Relaxed structures: C2/c Li3TaO4(001) on Fm-3m LiF(100)

2 cells of Li3TaO4(001) on 9 of LiF(100), with [010] along [011]; the film is strained by −0.2% and −0.5% in the plane and +0.5% along its normal. The learned potential PET-MAD placed the film on the substrate, for up to three pairs of terminations. DFT then relaxed up to 6 Å on each side of the interface, with the rest of the substrate held and the rest of the film rigid, and the same atoms of each slab alone.

The interface (81 F, 141 Li, 80 O and 20 Ta atoms), relaxed in r2SCAN+rVV10:
322
Lattice="8.4139 0 0 0 8.4139 0 0 0 51.2" pbc="T T F"
F 1.407 1.402 6.804
F 4.212 1.402 6.804
F 7.016 1.402 6.804
F 1.407 4.207 6.804
F 4.212 4.207 6.804
F 7.016 4.207 6.804
F 1.407 7.011 6.804
F 4.212 7.011 6.804
F 7.016 7.011 6.804
Li 0.002 2.803 6.886
Li 2.806 2.803 6.886
Li 5.611 2.803 6.886
Li 0.002 5.607 6.886
Li 2.806 5.607 6.886
Li 5.611 5.607 6.886
Li 0.002 8.412 6.886
Li 2.806 8.412 6.886
Li 5.611 8.412 6.886
F 0.003 -0.001 8.83
F 2.807 -0.001 8.83
F 5.612 -0.001 8.83
Li 1.407 1.404 8.819
Li 4.211 1.404 8.819
Li 7.016 1.404 8.819
F 0.003 2.804 8.83
F 2.807 2.804 8.83
F 5.612 2.804 8.83
Li 1.407 4.209 8.819
Li 4.211 4.209 8.819
Li 7.016 4.209 8.819
F 0.003 5.609 8.83
F 2.807 5.609 8.83
F 5.612 5.609 8.83
Li 1.407 7.013 8.819
Li 4.211 7.013 8.819
Li 7.016 7.013 8.819
Li 0 0 10.819
Li 2.805 0 10.819
Li 5.609 0 10.819
F 1.402 1.402 10.819
F 4.207 1.402 10.819
F 7.012 1.402 10.819
Li 0 2.805 10.819
Li 2.805 2.805 10.819
Li 5.609 2.805 10.819
F 1.402 4.207 10.819
F 4.207 4.207 10.819
F 7.012 4.207 10.819
Li 0 5.609 10.819
Li 2.805 5.609 10.819
Li 5.609 5.609 10.819
F 1.402 7.012 10.819
F 4.207 7.012 10.819
F 7.012 7.012 10.819
F 0 0 12.802
F 2.805 0 12.802
F 5.609 0 12.802
Li 1.402 1.402 12.802
Li 4.207 1.402 12.802
Li 7.012 1.402 12.802
F 0 2.805 12.802
F 2.805 2.805 12.802
F 5.609 2.805 12.802
Li 1.402 4.207 12.802
Li 4.207 4.207 12.802
Li 7.012 4.207 12.802
F 0 5.609 12.802
F 2.805 5.609 12.802
F 5.609 5.609 12.802
Li 1.402 7.012 12.802
Li 4.207 7.012 12.802
Li 7.012 7.012 12.802
Li 0 0 14.786
Li 2.805 0 14.786
Li 5.609 0 14.786
F 1.402 1.402 14.786
F 4.207 1.402 14.786
F 7.012 1.402 14.786
Li 0 2.805 14.786
Li 2.805 2.805 14.786
Li 5.609 2.805 14.786
F 1.402 4.207 14.786
F 4.207 4.207 14.786
F 7.012 4.207 14.786
Li 0 5.609 14.786
Li 2.805 5.609 14.786
Li 5.609 5.609 14.786
F 1.402 7.012 14.786
F 4.207 7.012 14.786
F 7.012 7.012 14.786
F 0 0 16.769
F 2.805 0 16.769
F 5.609 0 16.769
Li 1.402 1.402 16.769
Li 4.207 1.402 16.769
Li 7.012 1.402 16.769
F 0 2.805 16.769
F 2.805 2.805 16.769
F 5.609 2.805 16.769
Li 1.402 4.207 16.769
Li 4.207 4.207 16.769
Li 7.012 4.207 16.769
F 0 5.609 16.769
F 2.805 5.609 16.769
F 5.609 5.609 16.769
Li 1.402 7.012 16.769
Li 4.207 7.012 16.769
Li 7.012 7.012 16.769
F 7.02 4.2 18.729
Li 0.025 5.617 18.747
Li 5.608 5.609 18.747
Li 0.014 0.019 18.765
Li 2.806 0.007 18.773
Li 5.613 0.016 18.762
F 1.405 1.41 18.769
F 4.211 1.404 18.762
F 7.018 1.419 18.765
Li 0.026 2.794 18.756
Li 2.812 2.801 18.777
Li 5.599 2.79 18.755
F 1.404 4.201 18.767
F 4.221 4.2 18.766
Li 2.812 5.596 18.766
F 1.407 7.011 18.761
F 4.218 7.005 18.764
F 7.018 7.014 18.759
Li 7.033 4.213 20.587
F 0.015 0.035 20.736
F 5.614 0.037 20.724
F 2.819 5.594 20.738
F 5.666 5.56 20.749
F 8.408 5.586 20.743
Li 1.424 7.032 20.74
Li 4.233 7.003 20.726
Li 7.012 7.038 20.719
Li 1.444 1.419 20.835
Li 4.156 1.377 20.792
Li 7.034 1.421 20.769
F 2.827 2.793 20.751
F 5.645 2.821 20.804
F 8.384 2.845 20.815
Li 1.441 4.165 20.793
Li 4.212 4.187 20.785
F 2.808 8.396 20.753
Li 0.071 5.724 22.631
F 4.278 6.957 22.626
F 7.019 7.1 22.612
Li 0.01 0.02 22.686
Li 5.484 2.68 22.708
F 1.438 4.208 22.748
Li 2.843 5.609 22.67
F 1.383 6.997 22.722
Li 5.615 8.398 22.678
F 4.186 1.315 22.818
F 1.394 1.389 22.791
F 6.997 1.476 22.826
F 4.297 4.189 22.776
Li 5.623 5.669 22.759
Li 2.837 8.229 22.848
Li 0.061 2.784 22.873
Li 2.81 2.807 23.075
F 7.198 4.616 23.457
O 3.036 7.616 24.934
O 3.074 2.701 25.128
O 7.412 6.861 25.428
Li 1.108 7.106 25.379
Li 7.273 0.996 25.544
Li 2.973 4.622 25.53
Ta 3.343 0.884 25.641
Li 5.442 2.847 25.634
O 7.409 2.994 25.56
O 1.012 4.96 25.584
Ta 7.55 4.951 25.563
Li 5.485 7.21 25.631
O 5.231 0.84 25.653
Li 1.064 2.866 25.705
O 5.371 4.979 25.669
O 1.121 0.868 25.763
O 3.108 0.774 27.543
O 3.245 4.977 27.547
O 7.282 4.98 27.514
Ta 0.889 0.635 27.649
O 7.447 0.757 27.649
Li 7.332 2.864 27.59
Ta 5.121 4.871 27.593
Li 1.241 5.154 27.624
Li 7.39 7.03 27.597
Li 5.468 0.933 27.663
O 5.244 2.985 27.697
Li 3.096 7.036 27.736
O 5.271 6.981 27.736
O 1.105 7.178 27.704
O 1.127 2.762 27.784
Li 3.187 2.87 27.884
O 1.108 0.909 29.639
Li 7.38 5.002 29.611
O 5.303 5.114 29.593
O 5.286 0.685 29.678
Li 3.171 0.77 29.674
Li 5.46 2.744 29.712
Ta 0.938 3.022 29.736
O 1.086 4.897 29.672
Li 1.241 6.925 29.72
Ta 5.174 7.223 29.725
Li 7.33 0.836 29.821
O 3.085 2.902 29.837
O 7.477 2.904 29.772
Li 3.13 5.047 29.845
O 3.286 7.098 29.777
O 7.282 7.095 29.828
Li 1.16 0.708 31.707
O 1.215 2.859 31.697
O 5.207 2.881 31.742
Li 5.367 4.915 31.707
O 1 7.088 31.742
O 5.422 7.066 31.697
O 3.212 0.861 31.85
Ta 3.335 2.732 31.793
Li 7.224 3.042 31.802
O 7.418 5.068 31.85
Ta 7.542 6.939 31.793
Li 3.017 7.249 31.802
O 7.382 0.654 31.899
Li 5.316 0.772 31.899
O 3.175 4.861 31.899
Li 1.109 4.979 31.899
O 7.386 2.784 33.81
Li 1.103 2.882 33.763
O 3.189 3 33.766
O 3.179 6.991 33.81
Li 5.31 7.089 33.763
O 7.396 7.207 33.766
Li 3.019 0.599 33.86
O 1.006 0.8 33.914
Ta 7.547 0.911 33.868
Li 7.226 4.806 33.86
O 5.213 5.007 33.914
Ta 3.34 5.118 33.868
O 5.415 0.778 33.965
Li 5.368 2.935 33.952
O 1.208 4.985 33.965
Li 1.161 7.142 33.952
O 7.285 0.762 35.833
Li 3.128 2.811 35.844
O 3.078 4.969 35.833
Li 7.335 7.018 35.844
Ta 5.156 0.628 35.931
O 3.283 0.737 35.887
Li 1.276 0.938 35.938
Ta 0.949 4.835 35.931
O 7.49 4.944 35.887
Li 5.483 5.145 35.938
O 5.304 2.749 36.035
Li 7.396 2.863 36.037
O 1.109 2.964 35.99
O 1.097 6.956 36.035
Li 3.189 7.07 36.037
O 5.316 7.171 35.99
O 1.072 0.678 37.947
Li 7.386 0.768 37.901
O 5.318 0.889 37.902
O 5.279 4.885 37.947
Li 3.179 4.975 37.901
O 1.111 5.096 37.902
Li 1.276 2.7 37.997
Ta 5.157 3.014 38.005
Li 5.483 6.907 37.997
Ta 0.95 7.221 38.005
Li 3.134 0.827 38.094
O 3.286 2.864 38.058
O 7.28 2.89 38.104
Li 7.341 5.034 38.094
O 3.073 7.097 38.104
O 7.493 7.071 38.058
Li 5.374 0.701 39.953
O 5.415 2.849 39.965
O 1.013 2.853 40.007
Li 1.167 4.907 39.953
O 1.208 7.056 39.965
O 5.22 7.06 40.007
Li 1.116 0.764 40.131
O 7.4 0.857 40.12
Ta 7.552 2.732 40.067
Li 3.025 3.016 40.078
Li 5.323 4.971 40.131
O 3.193 5.064 40.12
Ta 3.345 6.939 40.067
Li 7.232 7.223 40.078
O 3.179 0.634 40.169
O 7.386 4.841 40.169
Li 5.329 2.865 41.982
O 7.41 2.99 42.031
Li 1.122 7.072 41.982
O 3.203 7.196 42.031
Li 7.189 0.585 42.128
O 3.171 2.764 42.076
Li 2.982 4.792 42.128
O 7.378 6.971 42.076
O 1.154 0.718 42.205
O 5.238 0.801 42.205
Ta 3.373 0.891 42.168
Li 1.162 2.94 42.222
O 5.361 4.925 42.205
O 1.031 5.008 42.205
Ta 7.58 5.098 42.168
Li 5.369 7.147 42.222
Ta 0.873 0.684 44.091
O 3.093 0.743 44.068
Ta 5.08 4.891 44.091
O 7.3 4.95 44.068
O 7.413 0.691 44.153
O 3.206 4.897 44.153
Li 5.496 1.117 44.283
Li 7.444 2.918 44.328
Li 1.289 5.323 44.283
Li 3.237 7.125 44.328
Li 2.99 2.873 44.367
Li 7.197 7.08 44.367
O 1.062 2.517 44.541
O 5.269 6.724 44.541
O 5.36 3.069 44.57
O 1.153 7.276 44.57

The strained slab of C2/c Li3TaO4(001) alone (60 Li, 80 O and 20 Ta atoms), relaxed in r2SCAN+rVV10:
160
Lattice="8.4139 0 0 0 8.4139 0 0 0 33.6" pbc="T T F"
O 3.23 2.735 7.134
O 7.523 3.299 7.147
O 7.436 6.94 7.123
O 3.317 7.505 7.146
Li 1.147 2.885 7.348
Li 5.601 2.937 7.316
Li 1.395 7.144 7.311
Li 5.352 7.089 7.338
Li 7.298 0.484 7.418
Li 3.093 4.695 7.42
O 1.292 0.859 7.64
Ta 3.502 0.915 7.613
O 5.376 0.915 7.554
O 1.169 5.123 7.555
O 5.498 5.067 7.64
Ta 7.709 5.123 7.612
Ta 1.01 0.713 9.54
O 7.56 0.8 9.508
O 3.233 0.878 9.501
Li 7.431 2.881 9.533
Ta 5.217 4.922 9.54
O 3.353 5.008 9.508
O 7.44 5.088 9.5
Li 3.224 7.088 9.536
Li 5.601 1.014 9.579
O 5.418 3.049 9.639
Li 1.393 5.222 9.579
O 1.21 7.255 9.641
O 1.182 2.819 9.688
Li 3.271 2.937 9.741
O 5.389 7.027 9.689
Li 7.48 7.142 9.748
O 1.201 0.967 11.542
O 5.407 5.174 11.542
O 5.394 0.747 11.603
Li 3.268 0.842 11.588
Li 5.561 2.797 11.643
O 1.187 4.953 11.603
Li 7.474 5.047 11.589
Li 1.356 7.002 11.644
O 7.577 2.957 11.703
Ta 1.041 3.078 11.656
O 3.37 7.164 11.703
Ta 5.247 7.285 11.656
Li 7.432 0.897 11.769
O 3.175 2.958 11.755
Li 3.226 5.103 11.768
O 7.382 7.165 11.755
Li 1.254 0.77 13.632
O 1.31 2.921 13.622
Li 5.461 4.976 13.632
O 5.516 7.128 13.622
Ta 3.429 2.794 13.718
O 5.301 2.942 13.667
Li 7.318 3.104 13.726
Ta 7.636 7.001 13.718
O 1.094 7.149 13.667
Li 3.111 7.311 13.726
O 7.476 0.716 13.823
Li 5.41 0.834 13.823
O 3.306 0.923 13.774
O 3.269 4.923 13.823
Li 1.203 5.041 13.823
O 7.513 5.13 13.774
O 7.48 2.846 15.735
Li 1.197 2.944 15.688
O 3.283 3.062 15.69
O 3.273 7.053 15.735
Li 5.404 7.151 15.688
O 7.49 7.269 15.69
Li 3.113 0.661 15.784
O 1.1 0.862 15.839
Ta 7.641 0.973 15.792
Li 7.32 4.868 15.784
O 5.307 5.069 15.839
Ta 3.434 5.18 15.792
O 5.509 0.84 15.89
Li 5.462 2.997 15.876
O 1.302 5.047 15.89
Li 1.255 7.204 15.876
O 3.377 0.799 17.811
O 7.379 0.824 17.758
Li 3.222 2.873 17.768
O 3.172 5.031 17.758
O 7.584 5.006 17.811
Li 7.429 7.08 17.768
Ta 5.25 0.69 17.856
Li 1.37 1 17.862
O 1.203 3.026 17.914
Ta 1.043 4.897 17.856
Li 5.577 5.207 17.862
O 5.41 7.232 17.914
O 5.398 2.811 17.959
Li 7.49 2.925 17.961
O 1.191 7.018 17.959
Li 3.283 7.132 17.961
Li 7.48 0.83 19.826
O 5.412 0.951 19.826
Li 3.273 5.037 19.826
O 1.206 5.158 19.826
O 1.166 0.74 19.872
Li 1.37 2.762 19.922
Ta 5.251 3.076 19.93
O 5.373 4.947 19.872
Li 5.577 6.969 19.922
Ta 1.044 7.283 19.93
Li 3.228 0.889 20.018
O 3.38 2.926 19.983
O 7.374 2.952 20.028
Li 7.435 5.096 20.018
O 7.587 7.133 19.983
O 3.167 7.159 20.028
Li 5.468 0.762 21.878
O 1.107 2.915 21.931
O 5.509 2.911 21.889
Li 1.261 4.969 21.878
O 1.302 7.118 21.889
O 5.314 7.122 21.931
O 7.494 0.919 22.044
Ta 7.646 2.794 21.991
Li 3.119 3.078 22.003
O 3.287 5.125 22.044
Ta 3.439 7.001 21.991
Li 7.326 7.285 22.003
O 3.273 0.696 22.094
Li 1.21 0.826 22.055
O 7.48 4.903 22.094
Li 5.417 5.032 22.055
Li 5.423 2.927 23.907
Li 1.216 7.134 23.907
O 3.265 2.826 24.001
O 7.504 3.051 23.956
O 7.472 7.033 24.001
O 3.297 7.258 23.956
Li 7.283 0.647 24.052
O 1.248 0.78 24.129
O 5.332 0.863 24.13
Ta 3.467 0.953 24.092
Li 1.256 3.002 24.146
Li 3.076 4.854 24.052
O 5.455 4.987 24.129
O 1.125 5.07 24.13
Ta 7.674 5.16 24.092
Li 5.463 7.209 24.146
Ta 0.968 0.746 26.016
O 3.187 0.805 25.993
Ta 5.174 4.952 26.016
O 7.394 5.012 25.993
O 7.507 0.752 26.077
O 3.3 4.959 26.077
Li 5.59 1.178 26.207
Li 1.383 5.385 26.207
Li 3.084 2.934 26.291
Li 7.538 2.98 26.252
Li 7.291 7.141 26.291
Li 3.331 7.187 26.252
O 1.156 2.579 26.465
O 5.455 3.131 26.495
O 5.363 6.786 26.465
O 1.248 7.338 26.495

The interface (81 F, 141 Li, 80 O and 20 Ta atoms), relaxed in r2SCAN+rVV10:
322
Lattice="8.4139 0 0 0 8.4139 0 0 0 51.2" pbc="T T F"
F 1.407 1.402 6.774
F 4.212 1.402 6.774
F 7.016 1.402 6.774
F 1.407 4.207 6.774
F 4.212 4.207 6.774
F 7.016 4.207 6.774
F 1.407 7.011 6.774
F 4.212 7.011 6.774
F 7.016 7.011 6.774
Li 0.002 2.803 6.856
Li 2.806 2.803 6.856
Li 5.611 2.803 6.856
Li 0.002 5.607 6.856
Li 2.806 5.607 6.856
Li 5.611 5.607 6.856
Li 0.002 8.412 6.856
Li 2.806 8.412 6.856
Li 5.611 8.412 6.856
F 0.003 -0.001 8.801
F 2.807 -0.001 8.801
F 5.612 -0.001 8.801
Li 1.407 1.404 8.79
Li 4.211 1.404 8.79
Li 7.016 1.404 8.79
F 0.003 2.804 8.801
F 2.807 2.804 8.801
F 5.612 2.804 8.801
Li 1.407 4.209 8.79
Li 4.211 4.209 8.79
Li 7.016 4.209 8.79
F 0.003 5.609 8.801
F 2.807 5.609 8.801
F 5.612 5.609 8.801
Li 1.407 7.013 8.79
Li 4.211 7.013 8.79
Li 7.016 7.013 8.79
Li 0 0 10.79
Li 2.805 0 10.79
Li 5.609 0 10.79
F 1.402 1.402 10.79
F 4.207 1.402 10.79
F 7.012 1.402 10.79
Li 0 2.805 10.79
Li 2.805 2.805 10.79
Li 5.609 2.805 10.79
F 1.402 4.207 10.79
F 4.207 4.207 10.79
F 7.012 4.207 10.79
Li 0 5.609 10.79
Li 2.805 5.609 10.79
Li 5.609 5.609 10.79
F 1.402 7.012 10.79
F 4.207 7.012 10.79
F 7.012 7.012 10.79
F 0 0 12.773
F 2.805 0 12.773
F 5.609 0 12.773
Li 1.402 1.402 12.773
Li 4.207 1.402 12.773
Li 7.012 1.402 12.773
F 0 2.805 12.773
F 2.805 2.805 12.773
F 5.609 2.805 12.773
Li 1.402 4.207 12.773
Li 4.207 4.207 12.773
Li 7.012 4.207 12.773
F 0 5.609 12.773
F 2.805 5.609 12.773
F 5.609 5.609 12.773
Li 1.402 7.012 12.773
Li 4.207 7.012 12.773
Li 7.012 7.012 12.773
Li 0 0 14.756
Li 2.805 0 14.756
Li 5.609 0 14.756
F 1.402 1.402 14.756
F 4.207 1.402 14.756
F 7.012 1.402 14.756
Li 0 2.805 14.756
Li 2.805 2.805 14.756
Li 5.609 2.805 14.756
F 1.402 4.207 14.756
F 4.207 4.207 14.756
F 7.012 4.207 14.756
Li 0 5.609 14.756
Li 2.805 5.609 14.756
Li 5.609 5.609 14.756
F 1.402 7.012 14.756
F 4.207 7.012 14.756
F 7.012 7.012 14.756
F 0 0 16.739
F 2.805 0 16.739
F 5.609 0 16.739
Li 1.402 1.402 16.739
Li 4.207 1.402 16.739
Li 7.012 1.402 16.739
F 0 2.805 16.739
F 2.805 2.805 16.739
F 5.609 2.805 16.739
Li 1.402 4.207 16.739
Li 4.207 4.207 16.739
Li 7.012 4.207 16.739
F 0 5.609 16.739
F 2.805 5.609 16.739
F 5.609 5.609 16.739
Li 1.402 7.012 16.739
Li 4.207 7.012 16.739
Li 7.012 7.012 16.739
F 1.406 1.396 18.728
F 4.226 1.397 18.735
F 7.004 1.395 18.699
Li 0.002 2.808 18.718
Li 2.823 2.803 18.732
Li 5.597 2.818 18.725
F 1.398 4.196 18.731
F 4.211 4.204 18.736
F 7.005 4.193 18.734
Li 2.814 5.61 18.742
Li 5.607 5.606 18.747
Li 8.403 5.604 18.734
F 1.403 7.008 18.731
F 4.217 7.01 18.737
F 7.007 7.012 18.735
Li 0.01 8.391 18.717
Li 2.827 8.403 18.737
Li 5.6 8.391 18.726
Li 7.021 1.385 20.559
F 8.392 0.008 20.711
Li 1.431 1.405 20.69
Li 4.228 1.386 20.743
F 8.366 2.747 20.716
F 2.845 2.802 20.695
Li 1.4 4.185 20.695
F 2.79 5.606 20.721
F 5.6 5.59 20.72
F 8.399 5.595 20.704
Li 1.428 6.994 20.707
F 2.845 8.401 20.704
F 5.654 0.032 20.787
F 5.629 2.772 20.778
Li 6.993 4.205 20.756
Li 4.185 4.262 20.76
Li 4.224 6.97 20.808
Li 6.975 6.975 20.761
F 1.495 1.396 22.583
F 1.347 4.132 22.59
Li 0.005 5.572 22.634
Li 0.117 8.346 22.602
Li 0.061 2.791 22.727
Li 2.792 2.802 22.652
Li 5.492 2.93 22.685
F 6.998 4.121 22.749
F 1.39 7.037 22.678
F 7.017 6.976 22.718
Li 2.829 8.408 22.661
F 4.285 1.419 22.793
F 4.129 4.234 22.803
Li 2.613 5.578 22.838
F 4.203 7.023 22.766
Li 5.59 8.357 22.827
Li 5.62 5.608 23.052
F 7.425 1.225 23.422
O 2.028 5.395 24.859
O 5.525 5.339 25.133
Li 1.509 7.311 25.338
O 1.261 1.012 25.402
Ta 7.758 0.874 25.531
O 5.809 1.021 25.531
Li 3.82 1.156 25.523
Li 7.452 5.447 25.495
O 7.774 7.413 25.545
Li 1.6 2.949 25.589
Li 5.66 2.984 25.616
O 7.806 3.052 25.636
O 3.647 3.192 25.619
Ta 3.691 5.08 25.6
O 3.686 7.302 25.725
Li 5.681 7.374 25.674
Li 1.444 1.021 27.474
O 7.8 1.142 27.481
O 7.796 5.179 27.512
O 3.584 5.314 27.504
O 3.571 0.974 27.61
Li 5.689 1.078 27.629
Li 3.762 2.954 27.63
Ta 7.699 3.301 27.562
Li 7.992 7.178 27.585
Ta 3.455 7.529 27.612
O 1.39 3.174 27.708
O 5.809 3.185 27.659
Li 5.7 5.233 27.721
O 1.582 7.323 27.67
O 5.585 7.324 27.739
Li 1.442 5.328 27.83
Li 7.848 0.979 29.585
O 3.503 3.121 29.645
O 7.934 3.12 29.562
Li 3.657 5.181 29.645
O 3.727 7.307 29.6
O 7.718 7.324 29.637
O 1.49 1.109 29.742
Ta 1.626 2.976 29.69
Li 5.546 3.264 29.682
O 5.715 5.314 29.747
Ta 5.84 7.201 29.696
Li 1.311 7.502 29.691
O 5.701 0.907 29.794
Li 3.616 1.02 29.782
O 1.484 5.114 29.8
Li 7.806 5.217 29.81
O 5.685 3.033 31.709
Li 7.816 3.131 31.662
O 1.488 3.249 31.664
O 1.478 7.24 31.709
Li 3.609 7.338 31.662
O 5.695 7.456 31.664
Li 1.318 0.848 31.759
O 7.719 1.049 31.813
Ta 5.846 1.161 31.767
Li 5.525 5.055 31.759
O 3.512 5.256 31.813
Ta 1.639 5.368 31.767
O 3.714 1.028 31.864
Li 3.667 3.184 31.851
O 7.921 5.235 31.864
Li 7.874 7.391 31.851
O 5.584 1.011 33.732
Li 1.427 3.061 33.742
O 1.377 5.218 33.732
Li 5.634 7.268 33.742
Ta 3.455 0.877 33.83
O 1.582 0.986 33.786
Li 7.989 1.188 33.837
Ta 7.662 5.084 33.83
O 5.789 5.193 33.786
Li 3.782 5.394 33.837
O 3.603 2.998 33.934
Li 5.695 3.112 33.936
O 7.822 3.213 33.889
O 7.81 7.205 33.934
Li 1.488 7.319 33.936
O 3.615 7.42 33.889
O 7.785 0.927 35.846
Li 5.685 1.017 35.8
O 3.617 1.139 35.801
O 3.578 5.134 35.846
Li 1.478 5.224 35.8
O 7.824 5.346 35.801
Li 7.989 2.949 35.896
Ta 3.456 3.263 35.904
Li 3.782 7.156 35.896
Ta 7.663 7.47 35.904
Li 1.433 1.076 35.993
O 1.585 3.113 35.957
O 5.579 3.14 36.003
Li 5.64 5.283 35.993
O 1.372 7.347 36.003
O 5.792 7.32 35.957
Li 3.666 0.954 37.882
O 3.721 3.105 37.872
O 7.713 3.127 37.916
Li 7.873 5.161 37.882
O 3.506 7.333 37.916
O 7.928 7.312 37.872
O 5.718 1.107 38.024
Ta 5.841 2.978 37.968
Li 1.316 3.288 37.976
O 1.511 5.314 38.024
Ta 1.634 7.185 37.968
Li 5.523 7.495 37.976
O 1.474 0.9 38.073
Li 7.822 1.018 38.073
O 5.681 5.106 38.073
Li 3.615 5.225 38.073
Li 3.612 3.127 39.926
O 5.693 3.238 39.932
Li 7.819 7.334 39.926
O 1.486 7.445 39.932
Li 5.551 0.839 40.046
Ta 1.628 1.168 40.036
O 1.504 3.043 39.978
Li 1.344 5.046 40.046
Ta 5.835 5.375 40.036
O 5.711 7.25 39.978
O 3.507 1.03 40.088
O 7.937 1.032 40.143
Li 7.871 3.183 40.098
O 3.73 5.239 40.143
O 7.714 5.238 40.088
Li 3.664 7.39 40.098
Li 5.662 2.993 41.915
Li 1.455 7.2 41.915
O 1.378 1.027 42.001
O 5.585 5.234 42.001
Ta 7.703 0.82 42.15
O 5.817 0.967 42.057
Li 3.776 1.216 42.112
Ta 3.496 5.027 42.15
O 1.611 5.174 42.057
Li 7.983 5.423 42.112
O 7.755 3.046 42.188
Li 1.506 3.101 42.19
O 3.635 3.166 42.18
O 3.548 7.253 42.188
Li 5.713 7.308 42.19
O 7.842 7.373 42.18
O 7.851 1.095 44.047
O 3.643 5.302 44.047
O 3.531 0.999 44.133
Ta 7.734 3.333 44.076
O 7.738 5.205 44.133
Ta 3.527 7.54 44.076
Li 1.508 1.246 44.298
Li 3.98 2.934 44.263
Li 5.715 5.453 44.298
Li 8.187 7.141 44.263
Li 5.769 0.958 44.383
Li 1.562 5.164 44.383
O 1.155 3.153 44.522
O 5.362 7.36 44.522
O 5.934 3.012 44.59
O 1.727 7.219 44.59

The strained slab of C2/c Li3TaO4(001) alone (60 Li, 80 O and 20 Ta atoms), relaxed in r2SCAN+rVV10:
160
Lattice="8.4139 0 0 0 8.4139 0 0 0 33.6" pbc="T T F"
O 1.209 0.924 7.137
O 5.995 1.077 7.072
O 5.41 5.13 7.11
O 1.788 5.282 7.075
Li 5.834 3.125 7.242
Li 5.771 7.038 7.344
Li 1.626 7.331 7.257
Li 4.032 1.148 7.391
Li 1.566 2.834 7.359
Li 8.24 5.356 7.389
O 3.58 3.09 7.532
O 7.786 7.297 7.529
Ta 7.791 0.755 7.585
O 7.909 2.979 7.616
Ta 3.586 4.962 7.582
O 3.704 7.187 7.616
O 3.69 0.914 9.484
Li 1.553 0.977 9.494
O 7.814 1.031 9.474
Li 3.826 2.876 9.549
Ta 7.755 3.263 9.513
O 7.895 5.122 9.484
O 3.615 5.239 9.472
Li 5.754 5.18 9.518
Li 8.027 7.082 9.549
Ta 3.55 7.468 9.513
O 5.871 3.113 9.609
O 1.666 7.318 9.606
O 1.435 3.055 9.665
Li 1.515 5.29 9.749
O 5.644 7.262 9.666
Li 5.721 1.083 9.751
O 7.992 3.05 11.516
O 3.786 7.257 11.517
Li 7.92 0.905 11.564
Ta 1.685 2.913 11.631
O 3.564 3.05 11.58
Li 5.601 3.232 11.624
Li 3.712 5.113 11.566
Ta 5.893 7.122 11.632
O 7.771 7.257 11.581
Li 1.394 7.44 11.622
O 5.753 0.843 11.734
Li 3.664 0.948 11.746
O 1.561 1.039 11.683
O 1.547 5.05 11.734
O 5.768 5.246 11.683
Li 7.872 5.155 11.748
O 5.742 2.972 13.646
Li 7.873 3.07 13.598
O 1.545 3.188 13.601
O 1.535 7.179 13.646
Li 3.666 7.277 13.598
O 5.752 7.395 13.601
Li 1.375 0.787 13.695
O 7.775 0.988 13.749
Ta 5.903 1.099 13.703
Li 5.582 4.994 13.695
O 3.568 5.195 13.749
Ta 1.696 5.306 13.703
O 3.77 0.966 13.8
Li 3.723 3.123 13.787
O 7.977 5.173 13.8
Li 7.93 7.33 13.787
O 1.639 0.925 15.722
O 5.64 0.95 15.668
Li 1.483 2.999 15.679
O 5.846 5.132 15.722
O 1.433 5.157 15.668
Li 5.69 7.206 15.679
Ta 3.512 0.816 15.766
Li 8.045 1.126 15.773
O 7.878 3.152 15.825
Ta 7.719 5.023 15.766
Li 3.838 5.333 15.773
O 3.671 7.359 15.825
O 3.659 2.937 15.87
Li 5.751 3.051 15.872
O 7.866 7.144 15.87
Li 1.544 7.258 15.872
Li 5.742 0.956 17.736
O 3.674 1.077 17.737
Li 1.535 5.163 17.736
O 7.881 5.284 17.737
O 7.841 0.866 17.783
Li 8.045 2.888 17.832
Ta 3.513 3.202 17.841
O 3.634 5.073 17.783
Li 3.838 7.095 17.832
Ta 7.72 7.409 17.841
Li 1.49 1.015 17.929
O 1.642 3.052 17.893
O 5.636 3.078 17.939
Li 5.697 5.222 17.929
O 1.429 7.285 17.939
O 5.849 7.259 17.893
Li 3.723 0.892 19.818
O 3.778 3.043 19.808
Li 7.93 5.099 19.818
O 7.985 7.25 19.808
Ta 5.897 2.916 19.904
O 7.769 3.065 19.853
Li 1.373 3.227 19.913
Ta 1.69 7.123 19.904
O 3.562 7.272 19.853
Li 5.58 7.434 19.913
O 1.531 0.838 20.009
O 5.774 1.046 19.96
Li 7.879 0.957 20.01
O 5.738 5.045 20.009
Li 3.672 5.163 20.01
O 1.567 5.253 19.96
O 1.56 2.982 21.914
Li 3.668 3.066 21.862
O 5.749 3.177 21.868
O 5.767 7.189 21.914
Li 7.875 7.273 21.862
O 1.542 7.384 21.868
Li 5.607 0.777 21.983
O 3.564 0.969 22.024
Ta 1.684 1.106 21.972
Li 7.928 3.122 22.035
Li 1.4 4.984 21.983
O 7.771 5.176 22.024
Ta 5.891 5.313 21.972
Li 3.721 7.329 22.035
O 7.994 0.971 22.08
O 3.787 5.178 22.08
O 1.434 0.966 23.937
Li 5.718 2.932 23.851
O 5.641 5.173 23.937
Li 1.511 7.139 23.851
O 5.874 0.906 23.994
Li 3.832 1.154 24.048
O 1.667 5.113 23.994
Li 8.039 5.361 24.048
Ta 7.759 0.758 24.086
Li 1.563 3.04 24.127
O 7.811 2.985 24.124
O 3.692 3.104 24.116
Ta 3.553 4.965 24.086
O 3.604 7.192 24.124
Li 5.77 7.247 24.127
O 7.899 7.311 24.116
O 7.907 1.034 25.984
Ta 7.791 3.272 26.012
O 3.7 5.241 25.984
Ta 3.584 7.479 26.012
O 3.587 0.937 26.069
O 7.794 5.144 26.069
Li 1.564 1.184 26.235
Li 4.036 2.873 26.2
Li 5.771 5.391 26.235
Li 8.243 7.08 26.2
Li 5.826 0.896 26.319
Li 1.619 5.103 26.319
O 5.99 2.951 26.526
O 1.211 3.092 26.458
O 1.784 7.158 26.526
O 5.418 7.299 26.458
